Relaxed structures from a DFT study of the aqueous cleavage of the Si-Br bond of Si(SiH3)3-Br (a cluster model of silicon after a halogen's etch) by water (helped by H3PO4); 3 further explicit waters

They can include metastable forms and fragments. Learned potentials proposed many of the starting structures.

The reactants' complex (1 Br, 20 H, 8 O, 1 P and 4 Si atoms, singlet), relaxed in B3LYP-D4 in a continuum of water:
34
pbc="F F F"
Si 2.874 -0.864 -1.324
Si 0.715 -0.862 -2.249
Si 0.163 1.239 -3.141
Si -0.908 -2.091 -1.085
Br 1.037 -2.131 -4.204
O -3.616 1.096 -1.504
O -0.037 2.428 1.556
P -0.788 1.301 0.764
O -1.875 0.647 1.691
O -1.604 2.139 -0.266
O 0.152 0.289 0.189
O -1.105 -1.335 3.161
O 1.971 1.581 2.958
O 1.431 -1.005 2.226
H 3.117 0.345 -0.499
H 3.063 -2.068 -0.471
H 3.875 -0.903 -2.422
H 0.877 1.378 -4.438
H 0.595 2.341 -2.248
H -1.296 1.348 -3.398
H -0.356 -2.609 0.19
H -2.127 -1.292 -0.818
H -1.31 -3.263 -1.913
H -3.356 0.932 -2.426
H -3.823 0.216 -1.148
H 0.752 2.113 2.121
H -1.573 -0.133 2.278
H -2.382 1.684 -0.741
H -1.171 -1.122 4.105
H -0.136 -1.356 2.961
H 1.922 0.603 2.825
H 1.839 1.719 3.909
H 2.039 -1.716 1.976
H 1.044 -0.65 1.388

The products' complex (1 Br, 20 H, 8 O, 1 P and 4 Si atoms, singlet), relaxed in B3LYP-D4 in a continuum of water:
34
pbc="F F F"
Si -0.586 -0.526 3.006
Si 1.292 -0.719 1.6
Si 1.617 -2.965 0.989
Si 3.184 0.089 2.744
Br -3.182 1.669 0.192
O -0.035 2.871 -2.616
O -1.246 -2.855 -2.353
P -1.237 -1.302 -2.076
O -1.865 -1.152 -0.641
O -2.003 -0.63 -3.161
O 0.249 -0.845 -2
O 1.097 0.145 0.165
O -2.33 1.896 -2.926
O -0.011 2.54 0.103
H -0.904 0.901 3.27
H -1.787 -1.191 2.441
H -0.245 -1.18 4.3
H 2.82 -3.114 0.127
H 0.439 -3.49 0.249
H 1.807 -3.772 2.223
H 3.001 1.519 3.113
H 3.393 -0.699 3.988
H 4.402 -0.024 1.897
H 0.643 2.292 -3
H 0.59 -0.448 -1.111
H 0.265 3.225 0.732
H -2.235 -0.258 -0.387
H -2.208 0.892 -3.108
H -0.699 -3.395 -1.753
H 0.734 1.077 0.207
H -2.718 1.941 -2.006
H -1.362 2.31 -2.844
H -0.97 2.384 0.271
H 0.09 2.813 -1.636

An intermediate (1 Br, 20 H, 8 O, 1 P and 4 Si atoms, singlet), relaxed in B3LYP-D4 in a continuum of water:
34
pbc="F F F"
Si -1.844 -1.151 3.341
Si -1.234 0.294 1.604
Si -2.948 1.391 0.451
Si 0.912 1.225 1.686
Br -1.777 2.238 3.54
O -0.94 -1.055 0.31
O 2.604 -0.29 -2.065
P 1.32 -1.076 -2.424
O 1.51 -2.529 -1.871
O 1.407 -1.251 -3.994
O 0.038 -0.436 -1.99
O -0.156 2.303 -1.749
O 0.919 -2.896 0.693
O 2.514 2.226 -1.943
H -3.251 -0.913 3.75
H -0.954 -0.976 4.515
H -1.736 -2.573 2.9
H -2.664 2.835 0.28
H -4.225 1.232 1.194
H -3.138 0.79 -0.901
H 1.478 1.088 3.053
H 0.901 2.66 1.311
H 1.823 0.51 0.75
H -0.625 -0.767 -0.613
H -0.31 -1.793 0.558
H 2.567 0.756 -2.013
H 1.325 -2.674 -0.895
H 0.636 -1.681 -4.405
H -0.204 1.328 -1.877
H -0.658 2.682 -2.486
H 1.608 -2.635 1.327
H 0.663 -3.801 0.936
H 1.537 2.404 -1.865
H 2.903 2.532 -1.109

An intermediate (1 Br, 20 H, 8 O, 1 P and 4 Si atoms, singlet), relaxed in B3LYP-D4 in a continuum of water:
34
pbc="F F F"
Si -2.068 -2.75 0.591
Si -0.171 -2.591 -0.771
Si 1.287 -4.418 -0.761
Si -0.409 -1.46 -2.807
Br -1.768 -4.507 -2.282
O 1.021 2.167 3.417
O 1.822 0.922 0.096
P 0.701 0.011 0.647
O 0.832 -0.019 2.185
O -0.689 0.516 0.176
O 0.84 -1.435 0.175
O 0.048 4.236 1.881
O -0.935 2.996 -0.319
O 1.3 2.446 -1.834
H -2.296 -4.14 1.059
H -3.285 -2.261 -0.103
H -1.882 -1.905 1.808
H 2.535 -4.07 -0.018
H 0.683 -5.594 -0.085
H 1.687 -4.801 -2.139
H 0.128 -2.248 -3.945
H -1.827 -1.112 -3.077
H 0.358 -0.18 -2.766
H 0.504 2.149 4.237
H 0.657 2.921 2.888
H 1.631 1.51 -0.749
H 0.896 0.897 2.688
H -0.828 1.525 0.001
H 0.763 4.854 1.654
H -0.599 4.772 2.37
H -0.638 3.521 0.47
H -1.819 3.316 -0.555
H 0.44 2.792 -1.5
H 1.081 1.939 -2.633
